Relaxed structures: amorphous SiO2/HfO2 with an oxide layer of 50% La and 50% Tc

Each slab has the added oxide between SiO2 below and HfO2 above. Learned potentials melted, quenched and relaxed it. DFT then relaxed only its middle, for up to 12 steps.

A slab (Hf24La4O116Si24Tc4), relaxed in r2SCAN:
172
Lattice="10.5 0 0 0 10.5 0 0 0 31" pbc="T T F"
O 1.498 8.148 5.179
O 4.139 8.991 5.308
O 9.318 9.075 5.281
O 6.758 9.815 5.548
O 3.448 6.298 5.598
Si 2.994 7.885 5.782
Si 0.307 8.926 5.97
O 0.81 10.486 6.073
Si 5.265 9.789 6.234
Si 8.231 9.89 6.207
O 5.073 0.924 6.409
O 8.931 0.849 6.598
O 4.364 3.748 6.639
O 0.397 2.699 6.851
Si 3.603 5.219 6.859
Si 0.012 1.104 6.961
Si 4.455 2.186 7.246
O 2.082 4.79 7.29
O 2.952 1.601 7.444
O 2.825 8.132 7.389
O 10.45 8.149 7.388
O 5.263 8.869 7.612
O 8.076 9.159 7.64
Si 1.056 3.74 7.96
O 4.382 6.175 7.967
O 8.307 6.559 8.059
Si 4.171 7.804 8.248
Si 9.045 8.014 8.218
O 0.596 0.721 8.459
O 5.297 2.321 8.645
Si 2.056 1.378 8.777
O 6.665 4.502 8.76
O 10.365 4.466 8.766
O 1.81 2.94 9.171
Si 7.544 5.769 9.284
Si 6.083 3.268 9.713
O 3.929 8.1 9.786
O 9.288 8.35 9.761
O 2.799 0.619 9.954
O 6.646 6.813 10.116
Si 9.914 4.269 10.263
O 8.519 5.065 10.403
O 9.774 2.667 10.469
O 7.203 2.338 10.553
O 5.143 3.897 10.912
O 8.943 0.192 11.063
Si 8.633 1.768 11.164
O 0.454 4.976 11.232
Si 9 9.045 11.189
Si 3.868 8.356 11.38
Si 3.147 0.646 11.534
Si 6.635 7.285 11.699
O 7.539 8.645 11.743
O 4.16 9.913 11.728
O 2.37 7.965 11.862
O 3.781 2.031 12.015
O 5.069 7.527 12.049
O 10.203 8.415 12.072
Si 4.135 3.597 12.211
O 2.785 4.504 12.254
O 1.79 0.379 12.361
Si 1.25 4.855 12.618
O 8.79 2.252 12.748
O 7.219 6.199 12.688
Si 1.052 7.898 12.815
O 1.03 6.324 13.326
O 0.547 3.627 13.432
La 7.233 4.179 13.492
O 4.919 3.875 13.582
Si 1.454 0.058 13.921
Si 9.997 2.466 13.918
O 1.146 8.96 14.05
O 0.199 1.058 14.222
O 5.665 9.728 14.322
O 3.676 7.852 14.505
O 8.209 10.385 14.766
O 2.651 0.4 14.928
O 6.168 1.814 15.025
O 9.167 3.098 15.126
Tc 6.644 0.159 15.312
O 8.775 7.429 15.474
O 6.859 4.458 15.652
O 2.474 3.19 16.042
Tc 3.826 7.412 16.112
La 4.723 3.867 16.253
O 2.967 5.903 16.408
O 5.46 6.985 16.501
Hf 2.616 1.367 16.633
Hf 8.179 3.617 16.899
Tc 9.359 7.695 17.02
O 6.312 10.005 16.957
O 9.283 5.244 17.058
O 7.909 1.53 17.157
O 0.515 7.205 17.238
O 3.403 8.682 17.178
O 9.493 9.44 17.151
O 0.866 1.141 17.342
O 4.487 1.725 17.36
La 0.919 4.769 17.403
Hf 9.633 0.773 18.233
O 6.452 3.499 18.157
O 8.17 7.411 18.258
Hf 6.245 1.255 18.454
O 9.633 2.942 18.522
O 2.65 3.472 18.73
La 5.858 8.116 18.851
O 5.151 10.221 19.35
O 7.904 0.332 19.48
O 0.185 0.026 19.72
O 0.565 5.23 19.735
O 4.873 5.575 19.688
O 3.04 1.079 19.981
O 7.96 5.079 20.047
Hf 6.191 4.111 20.172
O 6.056 2.092 20.334
Tc 2.63 2.72 20.265
Hf 9.609 3.86 20.349
O 1.533 7.923 20.592
O 4.169 8.239 20.817
O 6.568 7.535 20.914
O 1.065 2.852 20.989
O 3.899 3.365 21.161
Hf 4.27 10.152 21.179
O 8.5 2.627 21.324
Hf 0.576 9.5 21.3
Hf 0.844 6.334 21.413
Hf 7.756 0.835 21.467
Hf 4.449 6.412 21.506
O 9.667 7.701 21.504
Hf 8.063 6.56 21.623
O 2.66 5.561 21.928
O 6.069 5.13 22.005
O 9.643 5.116 22.029
O 2.404 10.161 22.015
O 6.048 10.342 22.046
O 9.357 10.318 22.068
O 4.277 1.148 23.675
O 7.797 1.15 23.68
O 0.792 1.155 23.681
O 0.793 6.404 23.676
O 4.293 6.4 23.679
O 7.775 6.403 23.681
O 0.787 3.881 23.878
O 4.286 3.871 23.862
O 7.781 3.877 23.868
O 0.792 9.127 23.868
O 4.29 9.123 23.87
O 7.793 9.127 23.878
Hf 2.54 4.995 24.159
Hf 6.032 4.997 24.163
Hf 9.534 4.992 24.161
Hf 2.54 10.245 24.161
Hf 6.04 10.238 24.16
Hf 9.543 10.246 24.167
Hf 0.788 2.409 25.265
Hf 4.284 2.408 25.257
Hf 7.784 2.411 25.259
Hf 0.792 7.661 25.259
Hf 4.289 7.657 25.263
Hf 7.788 7.656 25.265
O 2.536 1.117 25.637
O 6.034 1.117 25.623
O 9.542 1.118 25.638
O 2.541 6.367 25.631
O 6.034 6.365 25.641
O 9.537 6.367 25.627
O 2.541 3.559 25.688
O 6.031 3.557 25.688
O 9.53 3.558 25.687
O 2.539 8.809 25.689
O 6.038 8.807 25.69
O 9.544 8.807 25.69

A slab (Hf24La4O116Si24Tc4), relaxed in r2SCAN:
172
Lattice="10.5 0 0 0 10.5 0 0 0 31" pbc="T T F"
O 9.98 6.447 5.251
O 8.835 9.25 5.272
O 1.002 4.284 5.597
O 8.344 1.584 5.679
Si 9.176 7.733 5.89
O 3.7 4.014 6.015
O 8.813 4.104 5.993
O 5.351 8.254 6.046
O 4.013 0.08 6.053
O 2.123 1.965 6.118
Si 10.143 5.045 6.092
O 7.734 7.048 6.082
Si 8.335 0.041 6.201
O 6.27 3.27 6.263
Si 2.203 3.553 6.423
Si 7.845 2.907 6.514
O 1.362 9.98 6.477
O 6.756 10.362 6.54
O 5.545 5.747 6.633
Si 2.582 0.539 6.705
Si 5.262 9.753 6.669
Si 5.084 4.227 6.831
Si 6.294 7.138 6.763
O 10.095 8.07 7.186
O 9.394 0.018 7.456
Si 0.196 9.522 7.542
O 10.331 5.324 7.694
O 1.98 3.914 8.011
O 7.871 2.614 8.129
O 2.798 0.661 8.305
O 6.611 7.559 8.31
O 4.989 9.603 8.256
O 4.756 4.007 8.401
Si 0.583 4.335 8.741
O 10.26 2.956 8.913
O 0.914 9.46 8.991
Si 6.066 8.816 9.176
Si 8.811 2.55 9.441
O 7.336 9.755 9.361
Si 2.131 10.4 9.568
Si 4.486 4.112 9.969
O 8.939 1.081 10.07
O 0.774 5.042 10.184
O 3.562 5.416 10.377
O 3.144 9.451 10.372
O 3.792 2.805 10.649
O 8.415 3.617 10.576
O 5.925 4.473 10.622
O 5.459 8.433 10.641
Si 7.856 0.061 10.655
O 1.766 1.026 10.652
O 8.713 9.31 11.428
Si 2.601 2.096 11.539
Si 4.146 8.895 11.484
O 6.72 0.57 11.606
Si 0.861 4.614 11.759
O 7.184 6.581 11.808
O 1.482 3.163 11.924
Si 3.467 5.972 11.893
Si 6.289 5.186 12.021
O 3.392 7.574 12.073
Si 8.66 3.575 12.203
O 9.902 4.646 12.43
O 1.984 5.594 12.496
Tc 8.191 7.964 12.519
O 8.835 2.124 12.739
O 4.824 5.507 12.684
O 4.41 9.775 12.803
O 3.185 1.484 12.909
O 7.279 4.242 12.857
O 9.73 7.434 13.014
O 7.22 8.754 13.646
Si 3.632 0.259 13.907
La 7.117 1.054 13.865
La 1.659 7.66 14.369
O 2.449 9.986 14.678
O 0.315 2.585 14.829
O 9.058 0.309 14.884
O 4.777 0.765 14.969
O 0.198 5.832 15.065
O 8.03 2.536 15.345
O 3.922 6.832 15.302
Tc 9.683 1.762 15.745
O 8.917 7.865 15.718
O 8.059 5.257 15.832
Tc 9.388 6.298 16.09
O 4.988 3.036 16.294
O 1.29 8.18 16.331
Si 4.725 1.488 16.588
O 0.265 0.545 16.707
Tc 4.182 7.055 17.007
Hf 1.924 9.964 16.97
O 3.945 8.756 17.147
O 3.293 0.975 17.171
O 9.45 2.587 17.318
La 6.996 3.435 17.401
O 5.754 6.44 17.395
O 6.024 1.019 17.46
O 2.914 6.126 17.694
O 9.858 6.161 17.723
O 1.532 9.983 18.896
La 9.777 0.864 19.166
O 7.857 4.84 19.302
O 7.823 10.058 19.349
O 7.685 2.236 19.361
O 1.253 2.122 19.496
O 4.532 2.17 19.527
O 0.99 4.87 19.546
O 4.548 4.897 19.524
O 4.469 7.381 19.482
O 4.504 10.118 19.483
O 1.003 7.331 19.605
O 7.999 7.316 19.616
Hf 6.211 0.746 19.716
Hf 2.893 0.914 19.803
Hf 2.709 6.008 19.901
Hf 6.236 6.109 19.895
Hf 9.76 6.093 19.882
O 9.875 9.802 20.947
Hf 0.981 3.428 21
Hf 7.962 3.438 21
Hf 4.535 3.494 21.048
Hf 1.047 8.72 21.03
Hf 4.492 8.761 21.013
Hf 8.031 8.804 20.966
O 9.661 4.62 21.237
O 2.702 9.907 21.232
O 2.755 4.581 21.32
O 6.292 4.651 21.328
O 6.247 9.859 21.291
O 9.708 2.14 21.384
O 2.815 2.08 21.51
O 6.255 2.07 21.48
O 2.79 7.332 21.497
O 9.771 7.339 21.521
O 6.191 7.351 21.487
O 0.998 3.246 23.141
O 4.496 3.245 23.145
O 8.001 3.249 23.147
O 1.003 8.496 23.154
O 4.512 8.499 23.152
O 8.007 8.5 23.157
O 1.003 0.722 23.335
O 4.503 0.723 23.342
O 8.003 0.726 23.348
O 1.003 5.975 23.34
O 4.503 5.976 23.339
O 8.002 5.976 23.346
Hf 2.752 1.84 23.626
Hf 6.252 1.841 23.633
Hf 9.754 1.841 23.629
Hf 2.753 7.091 23.634
Hf 6.254 7.092 23.638
Hf 9.754 7.095 23.639
Hf 1 4.505 24.724
Hf 4.499 4.505 24.726
Hf 8.001 4.506 24.731
Hf 1.005 9.759 24.732
Hf 4.504 9.757 24.733
Hf 8.004 9.758 24.738
O 2.749 3.216 25.095
O 6.25 3.215 25.1
O 9.752 3.217 25.098
O 2.756 8.466 25.103
O 6.255 8.469 25.108
O 9.755 8.468 25.111
O 2.751 0.409 25.157
O 6.251 0.408 25.162
O 9.758 0.409 25.159
O 2.751 5.655 25.155
O 6.248 5.655 25.162
O 9.754 5.656 25.159

A slab (Hf24La4O116Si24Tc4), relaxed in r2SCAN:
172
Lattice="10.5 0 0 0 10.5 0 0 0 31" pbc="T T F"
O 6.786 10.088 5.234
O 9.535 0.22 5.439
O 4.285 0.281 5.427
O 1.712 0.873 5.362
O 4.627 8.132 5.493
O 4.343 5.45 5.741
O 7.779 2.079 5.793
O 3.583 2.873 5.786
O 2.183 6.984 5.809
Si 5.308 9.598 5.845
Si 8.001 0.454 5.972
Si 3.167 1.306 5.995
O 9.868 6.897 6.118
Si 0.483 0.132 6.174
Si 3.774 6.914 6.205
O 8.024 4.979 6.385
O 0.832 9.074 6.447
Si 4.42 4.039 6.569
Si 0.841 7.464 6.596
Si 7.532 3.424 6.717
O 5.934 3.531 6.775
Si 8.569 6.41 7.008
O 7.524 7.674 7.249
O 5.565 9.463 7.441
O 7.997 10.326 7.501
O 0.487 0.898 7.621
O 3.092 1.121 7.6
O 3.866 6.94 7.849
Si 7.041 9.083 8.003
O 8.294 2.97 8.068
O 3.903 4.361 8.083
O 1.005 6.893 8.12
O 9.058 6.115 8.518
Si 1.804 0.98 8.565
Si 3.947 5.738 8.956
Si 10.322 6.79 9.258
O 2.157 10.071 9.395
O 7.005 9.199 9.606
O 1.863 2.142 9.681
Si 8.023 2.599 9.657
O 6.895 1.402 9.771
O 5.134 6.361 9.889
O 9.958 8.262 9.894
O 2.769 5.452 10.045
O 4.757 10.484 9.965
O 9.387 1.891 10.247
Si 6.321 0.02 10.321
O 0.113 5.809 10.487
Si 3.342 9.949 10.514
O 7.582 3.796 10.614
O 3.602 8.401 11.036
Si 2.241 2.054 11.269
Si 4.671 7.15 11.252
Si 9.884 8.721 11.464
O 2.936 0.611 11.622
Si 2.914 4.966 11.596
Si 9.918 1.408 11.685
O 3.157 3.349 11.672
O 10.191 10.297 11.652
O 6.563 10.266 11.924
O 0.827 2.133 12.04
O 5.993 7.676 11.954
Si 0.257 6.082 12.084
O 8.444 8.427 12.13
O 4.112 5.914 12.184
O 0.399 7.718 12.26
O 1.629 5.329 12.474
Si 6.954 8.816 12.566
La 7.659 4.424 12.802
O 8.898 1.884 12.88
O 9.582 5.438 12.923
O 6.749 8.757 14.171
O 7.086 6.084 14.308
O 0.357 1.871 14.606
O 8.554 0.09 14.841
O 2.704 5.513 14.801
Tc 9.208 1.693 14.862
O 8.142 3.106 14.986
Si 6.772 7.401 15.116
O 5.743 4.055 15.601
O 5.373 7.342 15.937
O 0.936 10.095 15.871
O 0.506 6.782 15.961
Tc 1.729 5.491 16.14
O 1.01 3.944 16.285
O 7.932 7.736 16.296
O 3.45 0.303 16.577
O 9.319 1.567 16.732
Tc 6.785 4.114 16.901
O 8.343 4.981 16.865
Tc 1.933 10.398 17.17
La 8.043 10.057 17.281
Hf 9.499 6.958 17.376
O 7.018 2.548 17.514
O 2.798 5.759 17.457
La 4.468 7.605 17.861
O 9.772 8.723 18.012
O 2.116 8.86 18.049
O 1.268 1.181 18.18
La 9.972 3.346 18.237
O 5.916 5.006 18.168
O 6.178 9.116 18.416
O 0.138 5.756 18.512
O 1.362 3.659 19.593
O 8.406 4.262 19.602
O 2.804 7.041 19.917
O 5.46 6.98 19.933
O 8.026 6.971 19.936
O 8.07 10.257 19.858
O 3.018 10.478 19.975
O 3.631 2.726 20.16
Hf 6.658 5.27 20.204
Hf 6.827 8.646 20.237
Hf 1.691 8.844 20.245
Hf 1.827 1.79 20.308
Hf 1.297 5.501 20.326
O 10.042 2.111 20.606
O 6.541 3.361 20.845
O 0.341 7.446 20.777
O 0.52 10.317 20.834
Hf 9.145 0.176 21.447
Hf 8.7 3.425 21.455
O 10.235 5.022 21.504
Hf 9.186 6.815 21.642
Hf 4.033 6.9 21.564
O 5.28 8.849 21.551
Hf 4.707 3.171 21.691
O 5.135 5.235 21.659
Hf 4.087 10.477 21.718
O 5.354 1.357 22.035
O 2.538 5.44 21.984
O 2.677 8.691 22.023
O 8.199 8.712 21.982
O 2.515 1.539 22.149
O 7.782 5.327 22.059
O 8.034 1.652 22.164
O 3.823 3.442 23.729
O 9.074 3.438 23.725
O 3.824 6.94 23.727
O 9.073 6.936 23.725
O 3.823 10.439 23.727
O 9.072 10.436 23.726
O 1.295 3.438 23.924
O 6.546 3.437 23.922
O 1.295 6.939 23.922
O 6.544 6.937 23.921
O 1.295 10.44 23.923
O 6.544 10.437 23.921
Hf 2.407 1.689 24.211
Hf 7.657 1.687 24.207
Hf 2.408 5.19 24.211
Hf 7.659 5.187 24.208
Hf 2.409 8.69 24.21
Hf 7.657 8.688 24.208
Hf 5.072 3.438 25.313
Hf 10.32 3.437 25.311
Hf 5.071 6.937 25.311
Hf 10.32 6.937 25.311
Hf 5.072 10.437 25.312
Hf 10.322 10.436 25.312
O 0.966 1.687 25.735
O 3.774 1.691 25.686
O 6.216 1.687 25.734
O 9.023 1.69 25.683
O 0.965 5.188 25.733
O 3.774 5.194 25.687
O 6.216 5.186 25.733
O 9.024 5.189 25.684
O 0.966 8.688 25.735
O 3.775 8.69 25.686
O 6.217 8.687 25.731
O 9.024 8.688 25.683

A slab (Hf24La4O116Si24Tc4), relaxed in r2SCAN:
172
Lattice="10.5 0 0 0 10.5 0 0 0 31" pbc="T T F"
O 10.209 9.089 5.337
O 7.659 10.104 5.327
O 9.969 1.146 5.424
O 5.818 1.536 5.442
O 5.078 9.391 5.402
O 4.571 6.675 5.518
O 2.568 8.235 5.537
O 1.618 2.688 5.687
Si 6.171 0 5.903
O 4.926 4.071 5.889
O 2.42 5.132 5.928
Si 9.177 10.267 5.857
Si 4.148 8.184 5.992
O 7.561 3.459 6.077
Si 1.2 8.951 6.051
O 1.77 10.483 6.063
Si 0.911 1.338 6.193
Si 6.017 2.934 6.281
Si 4.015 5.354 6.306
Si 1.333 4.062 6.522
O 10.188 4.301 6.529
Si 8.727 3.839 7.166
O 0.701 8.116 7.355
O 6.209 0.022 7.533
O 9.097 10.41 7.497
O 4.386 8.223 7.614
O 0.667 1.459 7.793
O 5.759 2.565 7.852
O 4.184 5.686 7.915
O 1.819 3.884 8.044
O 8.077 5.046 8.027
O 8.884 2.545 8.139
Si 9.695 1.157 8.383
Si 5.887 1.155 8.643
Si 4.749 7.035 8.674
O 6.361 6.863 8.884
Si 0.97 7.788 8.89
O 1.541 6.293 8.998
Si 1.654 4.714 9.435
Si 7.242 5.535 9.352
O 4.525 0.985 9.533
O 10.037 8.205 9.542
O 7.058 0.925 9.722
O 2.034 8.819 9.657
O 9.633 0.884 9.975
O 6.193 4.574 10.08
O 0.212 4.451 10.236
O 4.115 7.066 10.159
O 2.852 4.303 10.387
O 8.43 5.877 10.459
Si 8.247 0.394 10.673
Si 4.37 0.38 11.013
O 8.366 9.326 10.955
Si 9.862 5.5 11.116
O 4.996 9.378 11.072
Si 9.734 8.374 11.187
Si 1.926 9.359 11.171
O 2.795 0.208 11.388
O 0.192 6.889 11.367
Si 4.492 7.907 11.476
La 4.595 4.436 11.672
O 0.454 9.404 11.753
O 7.846 1.104 12.098
O 5.175 1.297 12.119
O 2.873 8.186 12.114
O 5.401 7.072 12.456
O 7.178 4.176 12.684
O 9.043 7.86 12.74
O 9.683 5.225 12.759
Si 6.517 0.822 12.993
O 3.064 5.663 12.995
Si 2.468 7.034 13.4
Si 9.933 6.688 13.505
O 6.349 9.899 13.616
O 9.451 2.742 13.652
Tc 7.919 3.314 13.95
O 0.948 7.142 13.872
La 6.934 7.807 14.106
O 6.769 1.925 14.24
O 4.25 3.172 14.474
O 3.268 7.839 14.597
O 9.35 0.147 14.905
O 9.144 6.662 14.927
O 7.905 4.265 15.364
O 5.214 8.741 15.902
Tc 4.096 2.867 16.143
O 2.613 10.129 16.066
O 6.808 6.748 16.242
Tc 3.444 8.66 16.227
Tc 9.022 0.175 16.556
O 4.78 1.382 16.61
O 2.469 2.749 16.61
Hf 8.655 5.942 16.8
O 7.569 9.729 16.802
O 8.832 1.828 17.087
O 4.9 4.128 17.074
O 10.261 4.796 17.135
O 2.477 7.585 17.152
O 10.339 9.99 17.359
Hf 6.256 8.119 17.683
O 7.859 4.428 18.023
O 4.201 9.103 18.01
O 8.371 7.445 18.146
Hf 9.744 3.432 18.407
O 5.022 6.67 18.378
La 2.562 0.614 18.623
O 0.533 1.923 18.815
Hf 5.989 4.716 18.789
Hf 3.323 7.591 19.392
O 6.602 9.014 19.537
O 2.163 6.112 19.644
O 6.224 2.825 19.684
O 1.922 9.109 19.655
O 2.626 2.429 19.959
O 0.04 4.352 20.02
O 7.065 6.026 19.956
Hf 8.344 7.864 20.163
O 4.688 4.848 20.406
O 9.213 2.335 20.503
O 9.386 9.532 20.481
O 4.329 0.311 20.602
Hf 0.785 2.49 20.86
O 9.939 7.029 20.907
O 4.533 7.739 21.02
Hf 7.459 2.429 21.165
Hf 0.973 5.804 21.155
Hf 5.642 9.553 21.242
Hf 0.647 9.235 21.268
La 4.234 2.667 21.354
Hf 5.791 6.103 21.456
O 1.327 0.632 21.692
O 6.873 0.636 21.841
O 1.816 4.021 21.901
O 6.893 4.191 21.942
O 1.758 7.623 21.918
O 7.048 7.78 21.869
O 0.407 2.391 23.5
O 5.657 2.393 23.504
O 0.412 5.894 23.503
O 5.66 5.892 23.503
O 0.41 9.396 23.503
O 5.66 9.395 23.505
O 2.935 2.393 23.702
O 8.186 2.392 23.7
O 2.939 5.891 23.701
O 8.188 5.893 23.698
O 2.938 9.393 23.701
O 8.187 9.393 23.707
Hf 1.824 0.642 23.986
Hf 7.075 0.642 23.99
Hf 1.825 4.143 23.987
Hf 7.074 4.142 23.987
Hf 1.827 7.642 23.987
Hf 7.076 7.642 23.989
Hf 4.41 2.392 25.091
Hf 9.662 2.391 25.088
Hf 4.412 5.891 25.09
Hf 9.661 5.891 25.088
Hf 4.412 9.393 25.09
Hf 9.664 9.391 25.091
O 0.46 0.643 25.46
O 3.267 0.643 25.513
O 5.708 0.644 25.462
O 8.518 0.644 25.515
O 0.457 4.142 25.458
O 3.265 4.143 25.516
O 5.707 4.141 25.46
O 8.516 4.143 25.511
O 0.459 7.644 25.459
O 3.268 7.643 25.512
O 5.709 7.641 25.461
O 8.518 7.64 25.515

A slab (Hf24La4O116Si24Tc4), relaxed in r2SCAN:
172
Lattice="10.5 0 0 0 10.5 0 0 0 32" pbc="T T F"
O 7.376 3.233 5.473
O 6.539 0.26 5.882
Si 7.037 1.801 6.259
O 9.09 5.178 6.374
O 6.461 5.6 6.428
Si 7.638 4.477 6.514
O 8.537 1.467 6.786
O 10.352 9.984 6.843
O 4.227 7.091 6.887
O 6.605 8.215 6.946
O 5.668 2.308 6.998
O 0.634 2.072 7.067
O 10.481 7.232 7.102
Si 6.073 9.755 7.098
O 4.453 9.65 7.235
Si 5.798 6.813 7.257
Si 9.944 0.983 7.373
O 2.06 8.692 7.369
O 3.15 3.108 7.464
O 0.946 4.693 7.475
Si 10.15 5.696 7.499
Si 0.469 8.68 7.619
Si 3.575 8.362 7.705
Si 1.544 3.213 7.804
O 7.687 3.846 8.012
Si 4.573 2.698 8.124
O 6.627 10.364 8.514
O 5.784 6.479 8.864
O 9.738 0.863 8.973
O 5.279 3.87 9.039
O 9.519 5.755 8.992
O 4.537 1.378 9.08
O 0.088 8.867 9.201
O 3.736 7.984 9.294
O 1.504 2.949 9.392
Si 6.876 3.673 9.397
Si 5.978 0.838 9.646
O 6.962 2.122 9.929
Si 0.054 10.325 9.931
Si 4.92 7.149 10.05
O 1.57 0.436 10.107
O 7.457 4.795 10.406
Si 8.979 5.419 10.479
Si 1.732 1.969 10.677
O 5.511 10.459 10.889
O 4.2 6.066 10.999
O 5.984 7.933 11.007
O 9.164 6.807 11.259
O 3.114 2.408 11.402
O 9.796 10.333 11.359
O 9.63 4.289 11.515
O 0.617 2.046 11.855
Si 4.78 10.478 12.341
Si 9.964 1.053 12.458
O 8.619 1.997 12.565
Si 4.364 5.785 12.58
Si 6.319 8.004 12.604
O 4.545 4.185 12.745
O 3.282 10.12 12.668
O 5.2 1.569 12.751
Si 3.961 2.677 12.756
Si 9.245 7.212 12.844
O 7.857 8.029 13.062
Tc 8.837 3.907 13.219
O 5.621 6.646 13.185
O 5.797 9.46 13.173
O 3.059 6.365 13.345
O 0.034 7.894 13.403
O 7.203 3.75 13.635
O 8.99 5.701 13.56
O 10.238 0.422 13.893
O 3.183 2.397 14.127
O 1.388 4.577 14.104
La 1.565 9.482 14.304
O 9.746 3.302 14.483
La 6.986 1.125 14.563
Tc 2.385 5.605 14.975
O 4.993 0.845 15.332
O 3.827 4.891 15.398
Si 3.58 1.606 15.519
O 2.204 7.37 15.49
O 7.335 9.43 15.677
O 2.329 0.676 15.892
O 7.249 2.708 16.395
O 9.366 7.683 16.501
O 1.419 5.351 16.641
O 3.811 2.729 16.663
Tc 8.238 8.841 17.02
O 1.018 9.157 16.964
O 9.116 4.49 17.317
Hf 1.353 7.344 17.446
Tc 7.665 3.742 17.748
O 9.071 10.178 17.674
La 1 0.639 18.032
O 6.586 5.041 18.06
O 7.206 8.159 18.223
Si 3.944 2.748 18.269
O 0.395 2.796 18.372
Hf 1.154 4.482 18.505
O 3.079 4.05 18.723
O 5.474 2.525 18.758
O 0.069 6.494 18.784
O 2.74 6.997 18.786
O 3.101 1.464 18.854
O 7.998 2.825 19.168
La 6.481 6.764 20.192
O 1.518 10.316 20.33
O 7.901 0.381 20.373
Hf 6.359 1.642 20.405
O 4.982 0.023 20.521
O 1.252 5.038 20.523
O 4.787 5.236 20.5
O 8.501 5.652 20.597
Hf 3.081 6.377 20.676
Hf 3.143 1.029 20.839
Hf 10.268 6.649 20.799
O 4.373 7.779 21.176
O 9.725 8.509 21.243
O 4.588 2.383 21.38
O 1.572 7.514 21.531
O 6.876 3.143 21.646
O 2.058 2.336 21.791
O 6.881 8.41 21.776
O 9.858 3.087 22.006
Hf 1.099 9.424 22.039
Hf 8.307 9.876 21.974
Hf 5.108 9.362 22.149
Hf 1.115 3.905 22.243
Hf 4.99 4.167 22.157
Hf 8.375 4.34 22.159
O 3.101 5.169 22.536
O 3.081 10.252 22.519
O 6.551 5.463 22.646
O 10.13 5.619 22.637
O 10.1 0.13 22.672
O 6.55 0.333 22.663
O 1.332 4.238 24.28
O 4.826 4.239 24.279
O 8.329 4.243 24.274
O 1.326 9.489 24.277
O 4.835 9.49 24.275
O 8.325 9.491 24.277
O 1.328 1.514 24.477
O 4.831 1.514 24.471
O 8.329 1.519 24.462
O 1.331 6.764 24.473
O 4.829 6.766 24.469
O 8.328 6.767 24.47
Hf 3.078 0.401 24.76
Hf 6.581 0.399 24.76
Hf 10.076 0.401 24.761
Hf 3.08 5.649 24.765
Hf 6.578 5.651 24.76
Hf 10.079 5.652 24.76
Hf 1.329 2.987 25.864
Hf 4.831 2.984 25.862
Hf 8.329 2.985 25.856
Hf 1.329 8.235 25.86
Hf 4.83 8.235 25.86
Hf 8.328 8.236 25.861
O 3.078 4.277 26.239
O 6.577 4.276 26.23
O 10.077 4.279 26.232
O 3.079 9.528 26.229
O 6.578 9.527 26.236
O 10.074 9.528 26.233
O 3.08 1.836 26.288
O 6.583 1.834 26.285
O 10.074 1.837 26.288
O 3.081 7.088 26.288
O 6.577 7.085 26.287
O 10.079 7.087 26.286
